Relaxed structures from a DFT study of the aqueous equilibrium [Ge(C2H3O2)(OH)4]⁻ + H2O ⇌ [Ge(C2H3O2)(OH)5]²⁻ + H⁺; ligand, in any protonation state: acetate

They can include metastable forms and fragments. Learned potentials proposed many of the starting structures.

A dissolved species (2 C, 1 Ge, 8 H and 7 O atoms, charge -2, singlet), relaxed in B3LYP-D4 in a continuum of water:
18
pbc="F F F"
Ge 0.231 -1.378 0.321
O -0.333 1.287 -1.869
C -0.255 1.637 -0.663
C -0.326 3.111 -0.308
O -0.093 0.831 0.312
H 0.693 3.462 -0.073
H -0.943 3.264 0.59
H -0.719 3.707 -1.143
O 0.646 -1.131 2.139
O -0.188 -1.422 -1.504
O 2.038 -0.921 -0.011
O 0.484 -3.241 0.302
O -1.601 -1.433 0.823
H -0.178 -1.182 2.643
H -0.271 -0.489 -1.802
H 2.185 -1.022 -0.962
H 0.744 -3.521 1.191
H -2.115 -1.558 0.012

A dissolved species (2 C, 1 Ge, 8 H and 7 O atoms, charge -2, singlet), relaxed in B3LYP-D4 in a continuum of water:
18
pbc="F F F"
Ge 0.957 -0.158 1.081
O -0.898 1.956 -0.919
C -0.947 0.753 -1.27
C -1.808 0.341 -2.448
O -0.293 -0.192 -0.704
H -2.413 1.179 -2.817
H -2.462 -0.497 -2.161
H -1.154 -0.019 -3.259
O 1.169 1.689 0.896
O 2.42 -0.421 -0.092
O 0.579 -2.026 1.046
O -0.643 0.152 2.067
O 2.049 -0.309 2.597
H 0.008 -2.196 0.283
H -1.042 -0.713 2.238
H 2.523 -1.375 -0.215
H 0.455 1.993 0.297
H 1.5 -0.159 3.381

A dissolved species (2 C, 1 Ge, 8 H and 7 O atoms, charge -2, singlet), relaxed in B3LYP-D4 in a continuum of water:
18
pbc="F F F"
Ge 0.668 0.232 1.239
O 0.655 -0.99 -2.016
C -0.396 -0.366 -1.715
C -1.506 -0.238 -2.743
O -0.598 0.206 -0.593
H -1.394 -0.976 -3.548
H -1.458 0.772 -3.184
H -2.491 -0.343 -2.265
O 1.045 2.009 0.713
O 2.108 -0.391 0.231
O -0.027 -1.519 1.501
O -0.889 0.889 2.087
O 1.749 0.25 2.778
H 0.644 -2.146 1.197
H -1.409 0.132 2.393
H 1.746 -0.672 -0.638
H 0.335 2.578 1.044
H 1.217 0.572 3.519

A dissolved species (2 C, 1 Ge, 8 H and 7 O atoms, charge -2, singlet), relaxed in B3LYP-D4 in a continuum of water:
18
pbc="F F F"
Ge 0.894 -0.796 0.859
O -0.103 -0.004 -0.919
C -1.028 0.879 -0.939
C -1.577 1.237 -2.306
O -1.496 1.427 0.091
H -0.755 1.397 -3.019
H -2.176 0.389 -2.678
H -2.215 2.13 -2.261
O 1.739 -1.495 2.387
O 2.477 -0.572 -0.148
O 0.773 -2.483 0.036
O 1.027 0.994 1.474
O -0.853 -1.008 1.573
H 1.793 -0.794 3.052
H 2.756 0.346 -0.03
H -0.083 -2.861 0.284
H 0.196 1.439 1.232
H -1.367 -0.225 1.311

A dissolved species with 12 outer waters (2 C, 1 Ge, 32 H and 19 O atoms, charge -2, singlet), relaxed in B3LYP-D4 in a continuum of water:
54
pbc="F F F"
Ge -0.483 -0.427 0.149
O -1.478 0.666 -1.3
C -2.38 1.555 -1.115
C -2.979 2.191 -2.347
O -2.771 1.913 0.025
H -2.582 1.748 -3.268
H -4.074 2.077 -2.318
H -2.762 3.27 -2.332
O 0.443 -1.419 1.468
O 1.092 -0.078 -0.829
O -0.712 -1.903 -1.015
O -0.29 1.193 1.139
O -2.136 -0.821 0.976
H 0.1 -1.176 2.341
H 1.529 0.725 -0.489
H -1.475 -2.414 -0.706
H -1.125 1.689 1.043
H -2.732 -0.058 0.913
O 2.291 5.084 0.582
H 2.198 4.098 0.588
H 2.187 5.345 1.509
O -1.155 -1.639 -3.664
H -0.929 -2.504 -4.035
H -1.016 -1.738 -2.682
O 3.117 -1.803 -1.123
H 3.689 -1.476 -1.832
H 2.362 -1.151 -1.061
O 1.164 -3.818 -1.415
H 0.463 -3.121 -1.319
H 1.987 -3.287 -1.373
O -2.546 -3.536 1.199
H -2.487 -2.551 1.181
H -1.61 -3.83 1.229
O 1.051 0.132 -3.572
H 1.081 0.104 -2.585
H 0.3 -0.466 -3.776
O 3.295 1.044 2.62
H 3.34 0.122 2.269
H 2.429 1.071 3.091
O 2.044 2.362 0.512
H 1.125 2.087 0.77
H 2.604 1.948 1.212
O 0.688 1.077 3.643
H 0.263 1.135 2.743
H 0.435 1.894 4.097
O 0.272 -4.124 1.3
H 0.619 -4.252 0.393
H 0.354 -3.142 1.416
O 3.141 -1.553 1.672
H 3.396 -1.649 0.731
H 2.15 -1.512 1.622
O -4.688 3.837 0.286
H -3.992 3.139 0.195
H -4.805 3.945 1.241
